Relaxed surfaces of ReTaBaNaO6 (F-43m)

Miller indices refer to the conventional cell with roughly a = 8.0 Å. A slab's termination, or an adsorbate's site, needn't be the most stable one. Unless it was free, the lattice is the bulk crystal's, which may come from another functional.

A (100) slab (4 Ba, 4 Na, 24 O, 4 Re and 4 Ta atoms, net moment 0.2 μB), relaxed in PBEsol with the first 20 atoms held:
40
Lattice="5.6141 0 0 0 5.6141 0 0 0 29.7022" pbc="T T F"
O 0 0 11.885
Ba 2.807 0 11.877
Na 0 2.807 11.877
O 2.807 2.807 11.87
Re 0 0 13.862
O 1.398 1.398 13.862
O 4.217 1.398 13.862
Ta 2.807 2.807 13.862
O 1.398 4.217 13.862
O 4.217 4.217 13.862
O 0 0 15.84
Na 2.807 0 15.847
Ba 0 2.807 15.847
O 2.807 2.807 15.855
Ta 0 0 17.832
O 1.41 1.41 17.832
O 4.205 1.41 17.832
Re 2.807 2.807 17.832
O 1.41 4.205 17.832
O 4.205 4.205 17.832
O 0 0 7.924
Ba 0 2.807 7.907
O 2.807 2.807 7.975
Na 2.807 0 8.237
Ta 0 0 9.842
O 1.403 1.42 9.89
O 4.211 1.42 9.89
Re 2.807 2.807 9.874
O 1.403 4.194 9.89
O 4.211 4.194 9.89
O 0 0 19.842
Ba 2.807 0 19.833
O 2.807 2.807 19.807
Na 0 2.807 20.046
Re 0 0 21.744
Ta 2.807 2.807 21.69
O 1.398 1.403 21.825
O 4.216 1.403 21.825
O 1.398 4.211 21.825
O 4.216 4.211 21.825

A (211) slab (8 Ba, 8 Na, 48 O, 8 Re and 8 Ta atoms, net moment 0.7 μB), relaxed in PBEsol with the first 24 atoms held:
80
Lattice="5.6141 0 0 0 13.7518 0 0 0 28.7724" pbc="T T F"
O 1.41 3.443 12.762
O 4.205 3.443 12.762
O 1.398 10.309 12.769
O 4.217 10.309 12.769
Ta 0 2.292 13.576
Ba 0 5.73 13.576
O 2.807 5.726 13.57
Re 0 9.168 13.576
Na 0 12.606 13.576
O 2.807 12.611 13.582
O 1.41 1.141 14.39
O 4.205 1.141 14.39
O 1.398 8.027 14.383
O 4.217 8.027 14.383
Re 2.807 0 15.197
O 0 3.443 15.203
Na 2.807 3.438 15.197
Ta 2.807 6.876 15.197
O 0 10.31 15.19
Ba 2.807 10.314 15.197
O 1.398 5.725 16.01
O 4.217 5.725 16.01
O 1.41 12.611 16.003
O 4.205 12.611 16.003
O 2.833 3.181 7.415
O 3.693 10.108 7.74
Ba 2.801 5.586 8.405
Na 3.283 12.318 8.576
Ta 2.797 2.186 8.923
O 0.253 5.49 8.887
O 0 12.524 8.888
O 4.287 7.663 9.046
Re 3.09 9.087 8.999
O 4.217 1.07 9.398
O 1.312 1.169 9.421
O 1.646 7.97 9.724
O 2.637 10.463 10.221
O 2.831 3.487 10.275
Ta 0.079 6.742 10.27
Ba 0.061 10.338 10.333
Re 0.001 13.698 10.29
Na 0.033 3.557 10.538
O 4.216 5.732 11.127
O 4.225 12.619 11.192
O 1.384 12.663 11.229
O 1.436 5.753 11.256
O 5.6 1.195 11.9
O 5.542 8.044 11.931
Ba 2.805 1.122 12.031
Re 2.823 4.608 11.982
Ta 2.801 11.495 11.999
Na 2.779 7.876 12.096
Na 5.608 8.082 16.569
Ba 0.002 1.18 16.7
Re 0.006 4.552 16.787
Ta 5.603 11.431 16.775
O 2.763 1.077 16.877
O 2.78 8.014 16.861
O 4.21 3.38 17.472
O 1.427 3.436 17.622
O 4.244 10.251 17.592
O 1.406 10.358 17.667
O 0.011 5.734 18.417
Ba 2.815 5.713 18.365
Na 2.894 12.513 18.384
Ta 2.865 2.416 18.528
Re 2.828 9.249 18.517
O 5.3 12.529 18.58
O 4.328 1.135 19.171
O 4.167 8.052 19.421
O 1.47 8.086 19.472
Re 0.228 0.168 19.747
O 1.351 1.584 19.751
Ta 0.012 6.948 19.841
O 3.146 3.643 19.879
O 2.908 10.457 19.93
Ba 0.089 10.467 20.148
Na 5.282 3.71 20.728
O 0.902 12.81 20.925
O 5.595 5.957 21.336

A (110) slab (4 Ba, 4 Na, 24 O, 4 Re and 4 Ta atoms), relaxed in PBEsol:
40
Lattice="5.6141 0 0 0 7.9398 0 0 0 27.0402" pbc="T T F"
O 2.731 3.938 7.461
O 1.156 0.082 8.291
Re 2.863 3.957 9.158
Ba 5.592 5.855 9.152
O 2.852 6.003 9.242
Ta 2.594 0.022 9.425
Na 5.522 1.867 9.375
O 2.928 1.973 9.352
O 4.365 0.003 10.588
O 1.475 4.025 10.693
O 4.185 4.009 10.747
O 1.566 7.888 10.977
O 0.024 1.997 12.091
Ba 2.852 2.044 12.144
Ta 0.055 4.002 12.081
Na 2.854 5.875 12.057
O 5.596 5.985 12.105
Re 5.582 0.012 12.15
O 1.523 4.028 13.438
O 4.115 0.003 13.45
O 1.29 0.057 13.61
O 4.312 3.973 13.597
O 2.831 2.015 14.943
Re 2.845 3.981 14.898
Ba 5.575 6.014 14.906
Ta 2.758 0.032 14.967
Na 5.571 1.902 14.994
O 2.789 5.966 14.957
O 1.247 3.917 16.071
O 4.244 0.04 16.298
O 1.339 0.054 16.355
O 4.063 3.972 16.46
Ta 0.219 3.99 17.624
Na 2.905 5.836 17.679
O 5.499 5.941 17.699
O 5.575 2.031 17.806
Ba 2.835 1.881 17.898
Re 5.565 7.924 17.892
O 1.656 4.05 18.757
O 0.081 7.907 19.59

A (311) slab (10 Ba, 10 Na, 60 O, 10 Re and 10 Ta atoms, net moment 1 μB), relaxed in PBEsol with the first 40 atoms held:
100
Lattice="9.7241 0 0 -3.2416 10.7503 0 0 0 27.1734" pbc="T T F"
Ta 8.103 2.443 11.491
Ta 6.483 7.818 11.491
O 0.006 1.462 12.092
Ba 4.862 1.466 12.089
O -0.807 4.161 12.092
O 4.055 4.154 12.082
O -1.615 6.837 12.092
Ba 3.241 6.841 12.089
O -2.428 9.536 12.092
O 2.434 9.53 12.082
Re 1.621 0.489 12.688
Re 0 5.864 12.688
O 2.428 2.192 13.284
O 7.29 2.198 13.294
O 1.615 4.89 13.284
Na 6.483 4.886 13.286
O 0.807 7.567 13.284
O 5.669 7.573 13.294
O -0.006 10.265 13.284
Na 4.862 10.262 13.286
Ta 3.241 3.909 13.885
Ta 1.621 9.284 13.885
O 0.814 0.245 14.475
O 5.676 0.252 14.486
Ba 0 2.932 14.483
O 4.868 2.928 14.485
O -0.807 5.62 14.475
O 4.055 5.627 14.486
Ba -1.621 8.307 14.483
O 3.248 8.303 14.485
Re 6.483 1.955 15.082
Re 4.862 7.33 15.082
Na 3.242 0.977 15.68
O 8.097 0.981 15.678
O 2.428 3.664 15.688
O 7.29 3.657 15.678
Na 1.621 6.352 15.68
O 6.477 6.356 15.678
O 0.807 9.039 15.688
O 5.669 9.033 15.678
O 2.246 2.014 7.647
O 0.634 7.395 7.646
Re 0.852 2.812 8.441
Re -0.764 8.184 8.439
O 0.755 4.709 8.541
O -0.869 10.085 8.542
O 5.677 4.743 8.624
O 4.063 10.123 8.617
Na 6.406 1.785 8.754
Na 4.778 7.171 8.76
Ta 3.149 1.041 9.213
Ta 1.528 6.417 9.213
O 4.837 0.076 9.636
Ba 8.021 5.264 9.573
O 3.216 5.451 9.639
Ba 6.401 10.636 9.571
O -0.626 2.675 9.658
O 4.076 2.712 9.677
O -2.243 8.051 9.659
O 2.458 8.088 9.675
Re 4.831 4.413 10.211
Re 3.212 9.79 10.204
O 6.469 3.419 10.834
O 4.851 8.795 10.828
O 7.27 0.742 10.88
O 2.456 0.752 10.938
O 0.836 6.125 10.938
O 5.649 6.117 10.882
Na 1.68 3.463 11.197
Na 0.064 8.843 11.195
Ta 0.006 0.016 16.327
Ta -1.612 5.367 16.317
O 0.884 1.738 16.801
O 5.683 1.706 16.757
O 0.064 4.43 16.82
O -0.763 7.084 16.834
O 4.05 7.067 16.761
O -1.61 9.782 16.892
Ba 4.941 4.384 16.978
Ba 3.301 9.79 17.031
Re 1.583 3.412 17.496
Re -0.048 8.763 17.482
O 3.261 2.541 17.987
O 2.515 5.06 17.98
O 7.331 5.149 18.04
Na 6.254 7.605 17.997
O 1.622 7.873 18.027
O 5.682 10.626 18.048
O 0.831 10.425 18.052
Na 7.823 2.231 18.156
Ta 2.87 6.723 18.909
Ta 4.361 1.323 18.98
O 0.743 3.183 19.044
O -0.945 8.44 19.122
O 4.501 7.363 19.402
O 6.044 1.778 19.479
Ba -0.411 5.895 19.553
Ba -2.04 10.693 19.654
O 3.309 1.045 20.422
O 1.905 6.367 20.393
